Relaxed structures from a DFT study of the aqueous cleavage of the In-N bond of In(OH)2(H2O)-NH2 (a cluster model of InN) by OH⁻; 3 further explicit waters, hydrolysis

They can include metastable forms and fragments. Learned potentials proposed many of the starting structures.

The reactants' complex (13 H, 1 In, 1 N and 7 O atoms, charge -1, singlet), relaxed in B3LYP-D4 in a continuum of water:
22
pbc="F F F"
O -1.924 -0.308 0.416
In -0.331 -0.798 -0.896
O -0.549 -2.417 -2.215
O -0.891 0.808 -2.221
N 0.253 -2.347 0.739
O 1.835 0.46 1.988
O -0.527 2.953 -0.595
O -0.73 1.587 1.918
O 1.642 -0.068 -0.586
H -2.583 0.205 -0.075
H -0.833 -2.085 -3.08
H -0.651 2.186 -1.219
H -0.287 0.829 -2.978
H 1.096 -2.87 0.489
H 0.444 -1.883 1.631
H 2.555 1.093 2.125
H -0.488 -3.031 0.906
H -0.571 2.546 0.297
H -1.21 0.866 1.421
H 0.184 1.237 2.022
H 1.822 0.281 0.995
H 1.746 0.756 -1.084

The products' complex (13 H, 1 In, 1 N and 7 O atoms, charge -1, singlet), relaxed in B3LYP-D4 in a continuum of water:
22
pbc="F F F"
O 0.253 1.347 1.154
In -1.553 0.936 0.204
O -2.995 2.145 1.075
O -1.238 1.303 -1.826
N 1.842 -1.262 1.532
O 2.253 1.356 -0.718
O 0.801 -0.373 -2.434
O 0.287 -2.317 -0.505
O -2.024 -1.094 0.275
H 0.171 2.155 1.682
H -3.873 1.855 0.785
H 0.019 0.224 -2.291
H -2.056 1.137 -2.32
H 2.834 -1.1 1.347
H 1.781 -1.706 2.45
H 1.558 1.407 -0.014
H 1.393 -0.341 1.601
H 0.65 -1.113 -1.797
H 0.904 -2.013 0.223
H -0.589 -1.942 -0.226
H 1.857 0.742 -1.375
H -2.277 -1.347 1.176
